Relaxed structures: P63/mmc InSe(0001) on P42/mmc PtS(101)

7 cells of InSe(0001) on 4 of PtS(101), with [1-100] along [010]; the film is strained by −0.1% and −0.3% in the plane and +0.2% along its normal. The learned potential PET-MAD placed the film on the substrate, for up to three pairs of terminations. DFT then relaxed up to 6 Å on each side of the interface, with the rest of the substrate held and the rest of the film rigid, and the same atoms of each slab alone.

The interface (42 In, 64 Pt, 64 S and 42 Se atoms), relaxed in r2SCAN+rVV10:
212
Lattice="-6.9529 0 0 -3.4764 -14.0792 0 0 0 60.48" pbc="T T F"
S -6.953 -10.632 6.701
S -3.477 -10.632 6.701
S -6.953 -3.592 6.701
S -3.477 -3.592 6.701
Pt -8.692 -11.939 7.492
Pt -5.215 -11.939 7.492
Pt -6.95 -8.526 7.509
Pt -3.474 -8.526 7.509
Pt -5.215 -4.899 7.492
Pt -1.739 -4.899 7.492
Pt -6.95 -1.486 7.509
Pt -3.474 -1.486 7.509
S -6.952 -13.318 8.157
S -3.476 -13.318 8.157
S -6.952 -6.278 8.157
S -3.476 -6.278 8.157
S -6.951 -8.957 9.712
S -3.475 -8.957 9.712
S -6.951 -1.918 9.712
S -3.475 -1.918 9.712
Pt -6.953 -13.809 10.431
Pt -3.476 -13.809 10.431
Pt -8.689 -10.298 10.427
Pt -5.213 -10.298 10.427
Pt -6.953 -6.769 10.431
Pt -3.476 -6.769 10.431
Pt -5.213 -3.258 10.427
Pt -1.736 -3.258 10.427
S -6.951 -11.628 11.188
S -3.475 -11.628 11.188
S -6.951 -4.588 11.188
S -3.475 -4.588 11.188
S -6.953 -7.253 12.693
S -3.476 -7.253 12.693
S -6.953 -0.214 12.693
S -3.476 -0.214 12.693
Pt -6.953 -12.104 13.449
Pt -3.476 -12.104 13.449
Pt -8.691 -8.584 13.449
Pt -5.215 -8.584 13.449
Pt -6.953 -5.064 13.449
Pt -3.476 -5.064 13.449
Pt -5.215 -1.545 13.449
Pt -1.738 -1.545 13.449
S -6.953 -9.915 14.205
S -3.476 -9.915 14.205
S -6.953 -2.875 14.205
S -3.476 -2.875 14.205
S -6.953 -12.576 15.716
S -3.476 -12.576 15.716
S -6.953 -5.537 15.716
S -3.476 -5.537 15.716
Pt -8.691 -13.907 16.472
Pt -5.215 -13.907 16.472
Pt -6.953 -10.387 16.472
Pt -3.476 -10.387 16.472
Pt -5.215 -6.867 16.472
Pt -1.738 -6.867 16.472
Pt -6.953 -3.348 16.472
Pt -3.476 -3.348 16.472
S -6.953 -8.198 17.228
S -3.476 -8.198 17.228
S -6.953 -1.158 17.228
S -3.476 -1.158 17.228
S -6.953 -10.859 18.739
S -3.476 -10.859 18.739
S -6.953 -3.82 18.739
S -3.476 -3.82 18.739
Pt -8.691 -12.19 19.495
Pt -5.215 -12.19 19.495
Pt -6.953 -8.67 19.495
Pt -3.476 -8.67 19.495
Pt -5.215 -5.151 19.495
Pt -1.738 -5.151 19.495
Pt -6.953 -1.631 19.495
Pt -3.476 -1.631 19.495
S -6.953 -13.521 20.251
S -3.476 -13.521 20.251
S -6.953 -6.481 20.251
S -3.476 -6.481 20.251
S -6.953 -9.143 21.762
S -3.476 -9.143 21.762
S -6.953 -2.103 21.762
S -3.476 -2.103 21.762
Pt -6.953 -13.993 22.518
Pt -3.476 -13.993 22.518
Pt -8.691 -10.473 22.518
Pt -5.215 -10.473 22.518
Pt -6.953 -6.953 22.518
Pt -3.476 -6.953 22.518
Pt -5.215 -3.434 22.518
Pt -1.738 -3.434 22.518
S -6.953 -11.804 23.274
S -3.476 -11.804 23.274
S -6.953 -4.764 23.274
S -3.476 -4.764 23.274
S -6.955 -7.412 24.799
S -3.476 -7.412 24.799
S -6.957 -0.373 24.8
S -3.475 -0.374 24.799
Pt -6.944 -12.263 25.543
Pt -3.487 -12.262 25.544
Pt -6.961 -5.222 25.545
Pt -3.469 -5.222 25.545
Pt -8.692 -8.725 25.63
Pt -5.215 -8.72 25.636
Pt -5.216 -1.683 25.632
Pt -1.739 -1.684 25.644
S -6.954 -10.091 26.297
S -3.478 -10.091 26.3
S -6.953 -3.051 26.306
S -3.479 -3.051 26.304
S -6.944 -12.802 27.788
S -3.49 -12.8 27.79
S -6.947 -5.761 27.792
S -3.484 -5.76 27.792
Pt -5.215 -7.18 28.334
Pt -8.693 -7.163 28.385
Pt -5.218 -0.118 28.357
Pt -1.74 -0.145 28.364
Pt -6.943 -10.575 28.473
Pt -3.489 -10.574 28.476
Pt -6.877 -3.535 28.485
Pt -3.553 -3.533 28.482
S -6.948 -8.455 29.165
S -3.484 -8.453 29.168
S -6.935 -1.41 29.175
S -3.5 -1.409 29.168
Se -5.237 -11.57 31.701
Se -1.758 -5.545 31.745
Se -5.232 -3.574 31.719
Se -8.702 -13.564 31.81
Se -8.715 -9.629 31.869
Se -5.229 -7.532 31.93
Se -1.749 -1.546 31.97
In -4.063 -13.54 33.078
In -7.508 -11.606 33.108
In -4.096 -9.608 33.091
In -7.589 -7.554 33.077
In -4.04 -5.509 33.097
In -7.52 -3.602 33.096
In -4.132 -1.543 33.064
In -4.082 -13.585 35.864
In -7.546 -11.591 35.88
In -4.085 -9.587 35.869
In -7.569 -7.562 35.862
In -4.074 -5.544 35.875
In -7.548 -3.555 35.875
In -4.097 -1.538 35.856
Se -8.715 -13.6 37.13
Se -5.238 -11.589 37.13
Se -8.715 -9.578 37.13
Se -5.238 -7.566 37.13
Se -1.762 -5.555 37.13
Se -5.238 -3.544 37.13
Se -1.762 -1.532 37.13
Se -4.082 -13.607 40.267
Se -7.559 -11.596 40.267
Se -4.082 -9.584 40.267
Se -7.559 -7.573 40.267
Se -4.082 -5.562 40.267
Se -7.559 -3.55 40.267
Se -4.082 -1.539 40.267
In -8.715 -13.607 41.537
In -5.239 -11.596 41.537
In -8.715 -9.585 41.537
In -5.239 -7.573 41.537
In -1.762 -5.562 41.537
In -5.239 -3.551 41.537
In -1.762 -1.539 41.537
In -8.716 -13.601 44.331
In -5.24 -11.59 44.331
In -8.716 -9.579 44.331
In -5.24 -7.567 44.331
In -1.764 -5.556 44.331
In -5.24 -3.545 44.331
In -1.764 -1.533 44.331
Se -4.082 -13.601 45.603
Se -7.559 -11.59 45.603
Se -4.082 -9.579 45.603
Se -7.559 -7.567 45.603
Se -4.082 -5.556 45.603
Se -7.559 -3.545 45.603
Se -4.082 -1.533 45.603
Se -8.711 -13.592 48.74
Se -5.235 -11.58 48.74
Se -8.711 -9.569 48.74
Se -5.235 -7.558 48.74
Se -1.758 -5.546 48.74
Se -5.235 -3.535 48.74
Se -1.758 -1.524 48.74
In -4.078 -13.592 50.012
In -7.555 -11.581 50.012
In -4.078 -9.569 50.012
In -7.555 -7.558 50.012
In -4.078 -5.547 50.012
In -7.555 -3.535 50.012
In -4.078 -1.524 50.012
In -4.077 -13.594 52.808
In -7.553 -11.582 52.808
In -4.077 -9.571 52.808
In -7.553 -7.559 52.808
In -4.077 -5.548 52.808
In -7.553 -3.537 52.808
In -4.077 -1.526 52.808
Se -8.71 -13.594 54.08
Se -5.234 -11.583 54.08
Se -8.71 -9.572 54.08
Se -5.234 -7.56 54.08
Se -1.757 -5.549 54.08
Se -5.234 -3.538 54.08
Se -1.757 -1.526 54.08

The strained slab of P63/mmc InSe(0001) alone (42 In and 42 Se atoms), relaxed in r2SCAN+rVV10:
84
Lattice="-6.9529 0 0 -3.4764 -14.0792 0 0 0 35.84" pbc="T T F"
Se -8.723 -13.595 6.776
Se -5.245 -11.583 6.777
Se -8.721 -9.572 6.776
Se -5.248 -7.561 6.777
Se -1.77 -5.549 6.776
Se -5.245 -3.54 6.777
Se -1.77 -1.528 6.777
In -7.565 -11.584 8.049
In -4.09 -1.526 8.05
In -4.089 -13.595 8.05
In -4.088 -9.572 8.05
In -7.566 -7.56 8.05
In -4.089 -5.551 8.05
In -7.564 -3.539 8.051
In -4.09 -13.592 10.844
In -7.566 -11.581 10.844
In -4.09 -9.57 10.843
In -7.567 -7.559 10.844
In -4.09 -5.547 10.844
In -7.566 -3.536 10.844
In -4.09 -1.524 10.843
Se -8.723 -13.592 12.114
Se -5.247 -11.581 12.114
Se -8.723 -9.569 12.114
Se -5.247 -7.558 12.114
Se -1.77 -5.547 12.114
Se -5.247 -3.535 12.114
Se -1.77 -1.524 12.114
Se -4.091 -13.599 15.251
Se -7.567 -11.588 15.251
Se -4.091 -9.576 15.251
Se -7.567 -7.565 15.251
Se -4.091 -5.553 15.251
Se -7.567 -3.542 15.251
Se -4.091 -1.531 15.251
In -8.723 -13.599 16.522
In -5.247 -11.588 16.522
In -8.723 -9.577 16.522
In -5.247 -7.565 16.522
In -1.771 -5.554 16.522
In -5.247 -3.543 16.522
In -1.771 -1.531 16.522
In -8.725 -13.593 19.315
In -5.248 -11.582 19.315
In -8.725 -9.57 19.315
In -5.248 -7.559 19.315
In -1.772 -5.548 19.315
In -5.248 -3.537 19.315
In -1.772 -1.525 19.315
Se -4.09 -13.593 20.587
Se -7.567 -11.582 20.587
Se -4.09 -9.57 20.587
Se -7.567 -7.559 20.587
Se -4.09 -5.548 20.587
Se -7.567 -3.537 20.587
Se -4.09 -1.525 20.587
Se -8.719 -13.584 23.724
Se -5.243 -11.572 23.724
Se -8.719 -9.561 23.724
Se -5.243 -7.55 23.724
Se -1.766 -5.538 23.724
Se -5.243 -3.527 23.724
Se -1.766 -1.516 23.724
In -4.087 -13.584 24.996
In -7.563 -11.573 24.996
In -4.087 -9.561 24.996
In -7.563 -7.55 24.996
In -4.087 -5.539 24.996
In -7.563 -3.527 24.996
In -4.087 -1.516 24.996
In -4.085 -13.585 27.792
In -7.561 -11.574 27.792
In -4.085 -9.563 27.792
In -7.561 -7.551 27.792
In -4.085 -5.54 27.792
In -7.561 -3.529 27.792
In -4.085 -1.518 27.792
Se -8.718 -13.586 29.064
Se -5.242 -11.575 29.064
Se -8.718 -9.563 29.064
Se -5.242 -7.552 29.064
Se -1.765 -5.541 29.064
Se -5.242 -3.53 29.064
Se -1.765 -1.518 29.064
